Relaxed structures: amorphous Al0.8Nd0.2O0.91N0.39 on GaN

The learned potential PET-MAD made the insulator by melting and quenching. DFT then relaxed each cell, the stacks only partly.

A periodic stack with two interfaces, and hydrogen caps where the channel is cut (Al45Ga120H18N144Nd11O57), relaxed in r2SCAN:
395
Lattice="9.5674 5.5237 0 -9.5674 5.5237 0 0 0 47.2519" pbc="T T T"
Ga -1.584 2.773 0.031
Ga -6.407 5.496 -0.004
Ga 3.171 5.557 0.022
Ga -0.034 5.515 0.111
Ga -4.713 8.258 0.092
Ga -1.57 8.268 0.144
N 0.039 1.84 0.577
N -3.186 1.856 0.59
N -4.799 4.618 0.623
N -1.614 4.595 0.647
N 4.816 4.628 0.605
N -6.367 7.359 0.614
N 1.571 10.094 0.64
N 1.574 4.595 0.662
N 7.983 4.618 0.656
N -3.161 7.337 0.697
N 0.034 7.334 0.698
N 3.209 7.383 0.658
Ga 0.009 1.843 2.571
Ga -4.783 4.603 2.562
Ga -1.606 4.605 2.596
Ga 1.593 4.601 2.605
Ga 4.793 4.614 2.574
Ga 7.971 4.613 2.599
Ga -6.38 7.361 2.583
Ga -3.188 7.351 2.618
Ga 0.014 7.363 2.626
Ga 3.193 7.374 2.584
Ga 6.369 7.367 2.562
Ga 1.591 10.118 2.587
N 0 0 3.237
N -4.784 2.762 3.237
N -1.595 2.762 3.237
N 1.595 2.762 3.237
N 4.784 2.762 3.237
N -6.378 5.524 3.237
N -3.189 5.524 3.237
N 0 5.524 3.237
N 3.189 5.524 3.237
N 6.378 5.524 3.237
N -1.595 8.286 3.237
N 1.595 8.286 3.237
Ga 0 0 5.194
Ga -4.784 2.762 5.194
Ga -1.595 2.762 5.194
Ga 1.595 2.762 5.194
Ga 4.784 2.762 5.194
Ga -6.378 5.524 5.194
Ga -3.189 5.524 5.194
Ga 0 5.524 5.194
Ga 3.189 5.524 5.194
Ga 6.378 5.524 5.194
Ga -1.595 8.286 5.194
Ga 1.595 8.286 5.194
N -3.189 1.841 5.835
N 0 1.841 5.835
N 3.189 1.841 5.835
N -7.973 4.603 5.835
N -4.784 4.603 5.835
N -1.595 4.603 5.835
N 1.595 4.603 5.835
N 4.784 4.603 5.835
N 7.973 4.603 5.835
N -3.189 7.365 5.835
N 0 7.365 5.835
N 3.189 7.365 5.835
Ga -3.189 1.841 7.792
Ga 0 1.841 7.792
Ga 3.189 1.841 7.792
Ga -7.973 4.603 7.792
Ga -4.784 4.603 7.792
Ga -1.595 4.603 7.792
Ga 1.595 4.603 7.792
Ga 4.784 4.603 7.792
Ga 7.973 4.603 7.792
Ga -3.189 7.365 7.792
Ga 0 7.365 7.792
Ga 3.189 7.365 7.792
N 0 0 8.432
N -4.784 2.762 8.432
N -1.595 2.762 8.432
N 1.595 2.762 8.432
N 4.784 2.762 8.432
N -6.378 5.524 8.432
N -3.189 5.524 8.432
N 0 5.524 8.432
N 3.189 5.524 8.432
N 6.378 5.524 8.432
N -1.595 8.286 8.432
N 1.595 8.286 8.432
Ga 0 0 10.389
Ga -4.784 2.762 10.389
Ga -1.595 2.762 10.389
Ga 1.595 2.762 10.389
Ga 4.784 2.762 10.389
Ga -6.378 5.524 10.389
Ga -3.189 5.524 10.389
Ga 0 5.524 10.389
Ga 3.189 5.524 10.389
Ga 6.378 5.524 10.389
Ga -1.595 8.286 10.389
Ga 1.595 8.286 10.389
N -3.189 1.841 11.029
N 0 1.841 11.029
N 3.189 1.841 11.029
N -7.973 4.603 11.029
N -4.784 4.603 11.029
N -1.595 4.603 11.029
N 1.595 4.603 11.029
N 4.784 4.603 11.029
N 7.973 4.603 11.029
N -3.189 7.365 11.029
N 0 7.365 11.029
N 3.189 7.365 11.029
H -3.189 1.841 12.049
H 0 1.841 12.049
H 3.189 1.841 12.049
H -7.973 4.603 12.049
H -1.595 4.603 12.049
H 4.784 4.603 12.049
H -3.189 7.365 12.049
H 0 7.365 12.049
H 3.189 7.365 12.049
H -3.189 1.841 16.009
H 0 1.841 16.009
H 3.189 1.841 16.009
H -7.973 4.603 16.009
H -1.595 4.603 16.009
H 4.784 4.603 16.009
H -3.189 7.365 16.009
H 0 7.365 16.009
H 3.189 7.365 16.009
N -3.189 1.841 17.029
N 0 1.841 17.029
N 3.189 1.841 17.029
N -7.973 4.603 17.029
N -4.784 4.603 17.029
N -1.595 4.603 17.029
N 1.595 4.603 17.029
N 4.784 4.603 17.029
N 7.973 4.603 17.029
N -3.189 7.365 17.029
N 0 7.365 17.029
N 3.189 7.365 17.029
Ga 0 0 17.669
Ga -4.784 2.762 17.669
Ga -1.595 2.762 17.669
Ga 1.595 2.762 17.669
Ga 4.784 2.762 17.669
Ga -6.378 5.524 17.669
Ga -3.189 5.524 17.669
Ga 0 5.524 17.669
Ga 3.189 5.524 17.669
Ga 6.378 5.524 17.669
Ga -1.595 8.286 17.669
Ga 1.595 8.286 17.669
N 0 0 19.626
N -4.784 2.762 19.626
N -1.595 2.762 19.626
N 1.595 2.762 19.626
N 4.784 2.762 19.626
N -6.378 5.524 19.626
N -3.189 5.524 19.626
N 0 5.524 19.626
N 3.189 5.524 19.626
N 6.378 5.524 19.626
N -1.595 8.286 19.626
N 1.595 8.286 19.626
Ga -3.189 1.841 20.266
Ga 0 1.841 20.266
Ga 3.189 1.841 20.266
Ga -7.973 4.603 20.266
Ga -4.784 4.603 20.266
Ga -1.595 4.603 20.266
Ga 1.595 4.603 20.266
Ga 4.784 4.603 20.266
Ga 7.973 4.603 20.266
Ga -3.189 7.365 20.266
Ga 0 7.365 20.266
Ga 3.189 7.365 20.266
N -3.189 1.841 22.223
N 0 1.841 22.223
N 3.189 1.841 22.223
N -7.973 4.603 22.223
N -4.784 4.603 22.223
N -1.595 4.603 22.223
N 1.595 4.603 22.223
N 4.784 4.603 22.223
N 7.973 4.603 22.223
N -3.189 7.365 22.223
N 0 7.365 22.223
N 3.189 7.365 22.223
Ga 0 0 22.863
Ga -4.784 2.762 22.863
Ga -1.595 2.762 22.863
Ga 1.595 2.762 22.863
Ga 4.784 2.762 22.863
Ga -6.378 5.524 22.863
Ga -3.189 5.524 22.863
Ga 0 5.524 22.863
Ga 3.189 5.524 22.863
Ga 6.378 5.524 22.863
Ga -1.595 8.286 22.863
Ga 1.595 8.286 22.863
N 0 0 24.82
N -4.784 2.762 24.82
N -1.595 2.762 24.82
N 1.595 2.762 24.82
N 4.784 2.762 24.82
N -6.378 5.524 24.82
N -3.189 5.524 24.82
N 0 5.524 24.82
N 3.189 5.524 24.82
N 6.378 5.524 24.82
N -1.595 8.286 24.82
N 1.595 8.286 24.82
Ga -3.167 1.847 25.443
Ga -7.977 4.628 25.439
Ga -4.783 4.617 25.439
Ga -0.024 7.36 25.415
Ga 3.17 1.836 25.473
Ga -0.002 1.851 25.511
Ga -1.59 4.597 25.497
Ga 1.612 4.597 25.531
Ga 4.761 4.604 25.498
Ga 3.202 7.342 25.455
Ga -3.195 7.368 25.455
Ga -1.581 10.12 25.461
N -3.155 1.843 27.376
N -4.759 4.614 27.361
N -6.436 7.323 27.389
N -3.225 7.374 27.394
N -0.041 7.388 27.359
N -1.58 10.098 27.388
N 1.58 10.129 27.391
N -0.02 1.866 27.451
N -1.571 4.625 27.479
N 1.644 4.62 27.496
N 4.722 4.614 27.491
N 3.193 7.352 27.473
Ga 1.571 8.283 27.727
Ga -4.745 2.782 27.916
Ga 6.383 5.501 27.902
Ga 4.695 2.732 27.989
Ga -3.196 5.542 28.021
Ga 0.005 0.017 28.136
Ga -6.369 5.473 28.103
Ga 0.054 5.561 28.073
Ga -1.636 8.271 28.077
Ga -1.583 2.784 28.183
Ga 1.589 2.762 28.194
Ga 3.167 5.552 28.371
O -4.377 2.856 29.735
O 6.577 5.604 29.745
O 0.38 6.076 29.781
O -4.996 7.888 29.822
O -3.151 5.698 29.923
N -6.317 5.304 29.953
N 9.459 5.503 30.01
N -1.83 8.262 30.02
N 1.605 2.616 30.074
N -1.663 2.78 30.192
O 3.203 5.787 30.233
Al 6.387 7.224 30.447
Al 7.899 4.602 30.458
Al -6.509 7.056 30.559
Al -3.454 7.448 30.552
Al 0.037 1.811 30.708
Al -5.188 4.119 30.773
Al -0.642 6.972 30.927
Al -2.336 4.438 31.016
O 3.267 8.512 31.489
Al 3.718 6.817 31.616
O -1.139 5.421 31.727
Nd 1.348 9.74 31.659
Nd 1.299 4.888 31.827
O 5.529 6.766 31.895
O -3.853 4.28 32.032
O 7.876 4.897 32.159
N 0.348 7.672 32.227
O -3.784 7.913 32.196
O -6.389 6.665 32.282
N 0.228 1.832 32.527
Al -0.732 0.464 33.223
N 2.98 6.332 33.204
Al -5.232 7.592 33.218
O 2.905 3.332 33.491
Al 5.896 6.375 33.617
O 0.462 10.319 33.723
Al 1.556 2.05 33.8
Al -4.175 4.087 33.846
Nd -2.545 9.01 33.869
O 5.166 4.828 34.001
Al 0.215 7.021 33.951
O 0.547 5.274 34.203
O -3.849 2.427 34.278
Al 3.443 4.958 34.364
O 7.526 6.113 34.367
N -5.993 4.1 34.491
Al 3.143 7.73 34.527
N -4.361 6.877 34.682
O -2.839 4.659 34.926
Al 1.721 10.04 34.915
O -7.307 6.369 34.959
N -1.245 7.472 35.034
O 1.377 8.098 34.959
O 0.468 2.575 35.228
Al -5.655 5.805 35.373
Al -2.707 6.345 35.487
Al 0.788 4.291 35.642
O 3.813 6.675 35.746
Nd -2 2.642 35.812
O 2.56 4.368 35.85
Al -0.107 8.528 36.236
O 0.821 10.084 36.464
O 5.272 3.783 36.64
O -0.177 4.238 37.088
O -6.019 5.648 37.074
Al 3.685 4.081 37.167
O -1.607 9.066 37.236
Nd 1.39 1.202 37.349
Al 4.585 6.9 37.292
O -2.599 6.249 37.354
N 6.424 6.42 37.371
Al 6.558 4.575 37.482
O 0.174 7.336 37.542
O -2.865 3.388 37.903
Al -1.519 7.473 38.075
O 3.741 8.369 38.068
O 2.75 3.006 38.274
Al -5.827 4.58 38.409
N 3.728 5.577 38.407
Al -2.879 4.98 38.612
Al -2.379 1.86 38.777
Al -0.256 3.87 38.811
Nd 1.871 7.224 38.919
N -0.477 1.992 39.054
O 6.333 4.308 39.269
O -4.439 5.173 39.389
Al 2.701 4.302 39.478
O 1.06 4.882 39.626
O -1.544 4.718 39.706
O -6.968 5.218 39.663
Al 5.079 5.449 39.779
O -1.636 7.478 39.797
O 6.061 6.931 40.21
Al -2.148 9.03 40.463
Al -5.553 5.557 40.776
N 3.824 4.571 40.88
N -0.679 9.945 40.955
O 1.587 7.875 41.065
Nd 0.308 0.77 41.201
Nd -0.545 5.687 41.644
Al 4.532 3.098 41.813
O -5.232 4.069 41.822
O -3.288 8.856 41.793
N -5.501 6.899 41.964
Al 0.305 8.849 42.01
Al 2.859 8.59 42.146
Nd -3.464 2.371 42.308
Al 3.123 5.376 42.444
O -2.046 4.263 42.928
N 1.375 5.002 42.867
N 3.722 7.112 42.888
N 1.666 9.862 42.87
O -1.471 1.198 42.962
N -0.725 7.697 43.022
O 4.217 4.08 43.327
Nd -5.037 5.498 43.878
Nd -2.709 9.054 43.993
Al 1.365 4.78 44.627
Al -1.317 1.072 44.684
Al -1.821 4.455 44.658
Al 3.257 7.273 44.701
Al -0.077 7.39 44.68
Al 1.473 10.025 44.666
Al 3.63 3.811 44.926
O 1.944 3.168 45.337
N -3.178 5.434 45.283
O -0.168 5.481 45.327
O -9.505 5.553 45.31
O 6.877 5.618 45.327
N 1.553 8.172 45.276
O 4.564 8.268 45.341
O -1.426 2.781 45.371
O -6.725 5.396 45.419
N 2.997 5.53 45.381
O -4.62 8.349 45.489
O -1.363 8.159 45.604
Ga -3.214 5.539 47.122
Ga -4.786 2.801 47.161
Ga 1.641 2.779 47.196
Ga 6.423 5.546 47.166
Ga 1.606 8.242 47.207
Ga 0.012 11.022 47.247

A periodic stack with two interfaces, and hydrogen caps where the channel is cut (Al45Ga120H18N144Nd11O57), relaxed in r2SCAN:
395
Lattice="9.5674 5.5237 0 -9.5674 5.5237 0 0 0 47.7532" pbc="T T T"
Ga 1.596 2.719 -0.001
Ga 4.856 2.821 0.025
Ga 3.156 5.442 0.015
Ga 6.34 5.533 0.046
N -1.614 4.612 0.543
Ga -6.412 5.493 0.52
N -0.005 1.787 0.649
N -3.216 1.88 0.596
N -4.786 4.568 0.606
N 7.961 4.606 0.623
N -3.18 7.341 0.647
N 3.152 7.345 0.64
N -0.019 7.352 0.616
N 1.538 10.097 0.612
N 1.516 4.535 0.671
N 4.782 4.616 0.714
N -6.337 7.366 0.674
Ga -1.588 4.609 2.536
Ga -3.19 1.846 2.564
Ga -0.003 1.83 2.575
Ga 3.196 1.882 2.644
Ga -4.742 4.579 2.614
Ga 1.576 4.6 2.59
Ga 4.785 4.61 2.62
Ga -3.179 7.364 2.57
Ga -0.011 7.359 2.558
Ga 3.185 7.362 2.574
Ga -1.596 10.123 2.558
Ga 1.543 10.102 2.625
N 0 0 3.237
N -4.784 2.762 3.237
N -1.595 2.762 3.237
N 1.595 2.762 3.237
N 4.784 2.762 3.237
N -6.378 5.524 3.237
N -3.189 5.524 3.237
N 0 5.524 3.237
N 3.189 5.524 3.237
N 6.378 5.524 3.237
N -1.595 8.286 3.237
N 1.595 8.286 3.237
Ga 0 0 5.194
Ga -4.784 2.762 5.194
Ga -1.595 2.762 5.194
Ga 1.595 2.762 5.194
Ga 4.784 2.762 5.194
Ga -6.378 5.524 5.194
Ga -3.189 5.524 5.194
Ga 0 5.524 5.194
Ga 3.189 5.524 5.194
Ga 6.378 5.524 5.194
Ga -1.595 8.286 5.194
Ga 1.595 8.286 5.194
N -3.189 1.841 5.835
N 0 1.841 5.835
N 3.189 1.841 5.835
N -7.973 4.603 5.835
N -4.784 4.603 5.835
N -1.595 4.603 5.835
N 1.595 4.603 5.835
N 4.784 4.603 5.835
N 7.973 4.603 5.835
N -3.189 7.365 5.835
N 0 7.365 5.835
N 3.189 7.365 5.835
Ga -3.189 1.841 7.792
Ga 0 1.841 7.792
Ga 3.189 1.841 7.792
Ga -7.973 4.603 7.792
Ga -4.784 4.603 7.792
Ga -1.595 4.603 7.792
Ga 1.595 4.603 7.792
Ga 4.784 4.603 7.792
Ga 7.973 4.603 7.792
Ga -3.189 7.365 7.792
Ga 0 7.365 7.792
Ga 3.189 7.365 7.792
N 0 0 8.432
N -4.784 2.762 8.432
N -1.595 2.762 8.432
N 1.595 2.762 8.432
N 4.784 2.762 8.432
N -6.378 5.524 8.432
N -3.189 5.524 8.432
N 0 5.524 8.432
N 3.189 5.524 8.432
N 6.378 5.524 8.432
N -1.595 8.286 8.432
N 1.595 8.286 8.432
Ga 0 0 10.389
Ga -4.784 2.762 10.389
Ga -1.595 2.762 10.389
Ga 1.595 2.762 10.389
Ga 4.784 2.762 10.389
Ga -6.378 5.524 10.389
Ga -3.189 5.524 10.389
Ga 0 5.524 10.389
Ga 3.189 5.524 10.389
Ga 6.378 5.524 10.389
Ga -1.595 8.286 10.389
Ga 1.595 8.286 10.389
N -3.189 1.841 11.029
N 0 1.841 11.029
N 3.189 1.841 11.029
N -7.973 4.603 11.029
N -4.784 4.603 11.029
N -1.595 4.603 11.029
N 1.595 4.603 11.029
N 4.784 4.603 11.029
N 7.973 4.603 11.029
N -3.189 7.365 11.029
N 0 7.365 11.029
N 3.189 7.365 11.029
H -3.189 1.841 12.049
H 0 1.841 12.049
H 3.189 1.841 12.049
H -7.973 4.603 12.049
H -1.595 4.603 12.049
H 4.784 4.603 12.049
H -3.189 7.365 12.049
H 0 7.365 12.049
H 3.189 7.365 12.049
H -3.189 1.841 16.009
H 0 1.841 16.009
H 3.189 1.841 16.009
H -7.973 4.603 16.009
H -1.595 4.603 16.009
H 4.784 4.603 16.009
H -3.189 7.365 16.009
H 0 7.365 16.009
H 3.189 7.365 16.009
N -3.189 1.841 17.029
N 0 1.841 17.029
N 3.189 1.841 17.029
N -7.973 4.603 17.029
N -4.784 4.603 17.029
N -1.595 4.603 17.029
N 1.595 4.603 17.029
N 4.784 4.603 17.029
N 7.973 4.603 17.029
N -3.189 7.365 17.029
N 0 7.365 17.029
N 3.189 7.365 17.029
Ga 0 0 17.669
Ga -4.784 2.762 17.669
Ga -1.595 2.762 17.669
Ga 1.595 2.762 17.669
Ga 4.784 2.762 17.669
Ga -6.378 5.524 17.669
Ga -3.189 5.524 17.669
Ga 0 5.524 17.669
Ga 3.189 5.524 17.669
Ga 6.378 5.524 17.669
Ga -1.595 8.286 17.669
Ga 1.595 8.286 17.669
N 0 0 19.626
N -4.784 2.762 19.626
N -1.595 2.762 19.626
N 1.595 2.762 19.626
N 4.784 2.762 19.626
N -6.378 5.524 19.626
N -3.189 5.524 19.626
N 0 5.524 19.626
N 3.189 5.524 19.626
N 6.378 5.524 19.626
N -1.595 8.286 19.626
N 1.595 8.286 19.626
Ga -3.189 1.841 20.266
Ga 0 1.841 20.266
Ga 3.189 1.841 20.266
Ga -7.973 4.603 20.266
Ga -4.784 4.603 20.266
Ga -1.595 4.603 20.266
Ga 1.595 4.603 20.266
Ga 4.784 4.603 20.266
Ga 7.973 4.603 20.266
Ga -3.189 7.365 20.266
Ga 0 7.365 20.266
Ga 3.189 7.365 20.266
N -3.189 1.841 22.223
N 0 1.841 22.223
N 3.189 1.841 22.223
N -7.973 4.603 22.223
N -4.784 4.603 22.223
N -1.595 4.603 22.223
N 1.595 4.603 22.223
N 4.784 4.603 22.223
N 7.973 4.603 22.223
N -3.189 7.365 22.223
N 0 7.365 22.223
N 3.189 7.365 22.223
Ga 0 0 22.863
Ga -4.784 2.762 22.863
Ga -1.595 2.762 22.863
Ga 1.595 2.762 22.863
Ga 4.784 2.762 22.863
Ga -6.378 5.524 22.863
Ga -3.189 5.524 22.863
Ga 0 5.524 22.863
Ga 3.189 5.524 22.863
Ga 6.378 5.524 22.863
Ga -1.595 8.286 22.863
Ga 1.595 8.286 22.863
N 0 0 24.82
N -4.784 2.762 24.82
N -1.595 2.762 24.82
N 1.595 2.762 24.82
N 4.784 2.762 24.82
N -6.378 5.524 24.82
N -3.189 5.524 24.82
N 0 5.524 24.82
N 3.189 5.524 24.82
N 6.378 5.524 24.82
N -1.595 8.286 24.82
N 1.595 8.286 24.82
Ga -0.015 1.842 25.441
Ga -1.611 4.601 25.442
Ga 1.599 4.622 25.419
Ga -6.359 7.353 25.436
Ga 3.194 7.376 25.448
Ga -3.185 1.845 25.48
Ga -7.96 4.61 25.479
Ga -4.786 4.602 25.496
Ga 4.791 4.608 25.483
Ga -3.166 7.358 25.506
Ga -0.011 7.4 25.513
Ga -1.596 10.105 25.504
N -3.148 1.862 27.424
N 0.008 1.87 27.409
N -7.938 4.643 27.432
N -1.618 4.619 27.362
N 1.614 4.658 27.373
N -3.143 7.34 27.438
N -6.336 7.378 27.376
N 3.22 7.395 27.378
N -4.809 4.584 27.455
N 4.811 4.633 27.476
N 0 7.443 27.497
N -1.571 10.091 27.459
Ga 1.642 2.793 27.81
Ga -0.048 5.579 27.893
Ga -9.566 5.523 27.976
Ga 3.219 5.596 28.017
Ga -4.712 8.281 28.009
Ga -1.579 2.826 28.09
Ga -3.216 5.492 28.131
Ga 6.446 5.531 28.098
Ga 1.648 8.305 28.07
Ga 4.806 8.264 28.08
Ga -6.338 5.568 28.16
Ga -1.64 8.289 28.429
O -0.074 5.292 29.727
O 1.701 2.948 29.754
O -4.764 8.004 29.829
O 0.271 0.208 29.864
O 6.741 5.739 29.891
O 2.807 5.823 29.855
O 4.912 7.869 29.931
O 2.068 8.587 29.858
N -3.242 5.322 30.03
N -1.459 2.854 30.06
N -6.4 5.765 30.117
Al 1.506 4.737 30.27
N -1.946 8.302 30.292
Al 0.143 1.942 30.424
Al -7.864 4.693 30.509
Al -3.037 1.824 30.585
Al 3.281 2.076 30.628
Al -1.563 4.754 30.656
Al -3.318 7.137 30.743
Al 3.346 7.389 30.991
Al -4.918 5.014 31.177
Nd 7.647 4.689 31.817
O 0.965 1.838 31.925
O -5.849 3.549 31.93
O 1.089 4.582 31.922
N 3.395 3.025 32.197
O -1.271 5.531 32.242
O 4.16 6.314 32.219
N -4.22 6.393 32.234
O 6.887 6.967 32.223
O 1.189 10.098 32.176
O 1.588 7.324 32.274
Al 0.41 6.048 32.683
Al 4.015 4.69 32.838
Al 1.727 3.316 32.982
Al 2.216 8.838 32.999
Al -8.446 6.127 33.212
Al -5.405 7.234 33.282
O 5.745 4.347 33.371
O -6.66 6 33.667
N 8.977 5.73 33.828
O 2.623 4.705 33.987
Nd 5.868 6.924 34.25
N 1.159 2.377 34.433
O 0.208 5.807 34.419
Nd -2.107 5.248 34.657
N 2.373 9.06 34.776
Al -0.483 1.801 34.854
O -1.92 2.793 34.871
O 4.181 2.505 34.978
Al 5.717 3.743 35.118
Al -6.313 5.066 35.168
Al 1.639 5.292 35.319
Al -0.63 10.355 35.367
O -4.56 5.133 35.52
O 4.782 5.22 35.64
Al 2.46 2.452 35.72
O 7.257 4.551 35.752
N -3.023 7.553 35.775
O -0.134 8.769 36.066
Al 1.625 8.302 36.261
O -0.025 0.69 36.416
Al -4.567 6.711 36.398
O 1.927 3.932 36.602
N 2.157 6.532 36.606
O 4.95 7.808 36.59
N -6.684 6.406 36.66
Al -1.825 8.567 36.665
O -1.171 4.936 36.789
Al 4.081 6.343 36.764
Al -8.211 5.569 37.467
O 2.074 9.463 37.572
Al 2.155 5.171 37.951
Al -2.221 5.558 38.015
O -3.89 6.24 38.05
Nd -5.032 3.891 38.107
O -1.891 8.932 38.337
Nd -0.548 3.11 38.398
O 3.866 5.645 38.393
O -2.682 3.971 38.685
O 0.213 0.206 38.976
N 1.31 4.385 39.345
O -1.335 6.165 39.398
Al 8.103 4.711 39.466
O 6.56 5.537 39.671
Al 4.852 5.299 39.847
O 4.361 3.603 40.105
Nd -3.094 7.747 40.104
Al 2.593 3.413 40.406
N -4.607 3.552 40.448
Al -0.002 5.379 40.413
Al -2.864 4.33 40.525
Al -8.603 5.886 40.636
N -1.053 3.791 40.815
N 2.131 1.707 40.999
N -1.26 9.091 40.956
O 1.633 9.823 41.083
O 4.189 6.272 41.261
O -3.432 5.854 41.399
N 0.857 6.697 41.373
O -0.594 0.626 41.473
Al 0.453 8.471 41.524
Al 5.193 7.743 41.647
Al -0.959 2.355 41.999
Nd -5.814 5.029 41.951
O 2.404 4.239 42.08
Al 2.438 6.093 42.091
O -2.703 2.047 42.295
Al -1.248 10.248 42.373
Al 1.903 2.553 42.703
O -4.838 3.047 43.171
O 0.016 9.206 43.264
N 0.227 2.376 43.436
O 3.435 2.206 43.567
O 7.128 5.029 43.617
N 2.719 6.774 43.752
N -6.847 4.586 44.214
Nd 4.232 4.436 44.444
Al 3.445 8.396 44.4
Nd -3.086 2.002 44.576
Nd -1.71 6.58 44.578
Al 1.006 9.67 44.714
Al 0.163 1.773 45.141
Al 7.726 4.592 45.248
Al 1.743 6.38 45.248
Nd -5.881 6.462 45.332
N -0.141 10.939 45.628
O -3.403 5.645 45.784
O 0.082 5.804 45.772
O 1.556 8.19 45.818
O 4.618 8.206 45.813
N -1.696 8.395 45.777
O -1.295 2.575 45.905
O 6.343 5.543 45.942
O 1.675 2.033 46.043
O 4.778 2.864 45.971
N 2.908 5.236 45.998
Ga -3.213 5.545 47.633
Ga 9.523 5.51 47.592
Ga -1.616 8.279 47.637
Ga -1.563 2.744 47.742
Ga 0.01 5.519 47.661
Ga 1.567 8.243 47.719
Ga 4.709 8.235 47.661
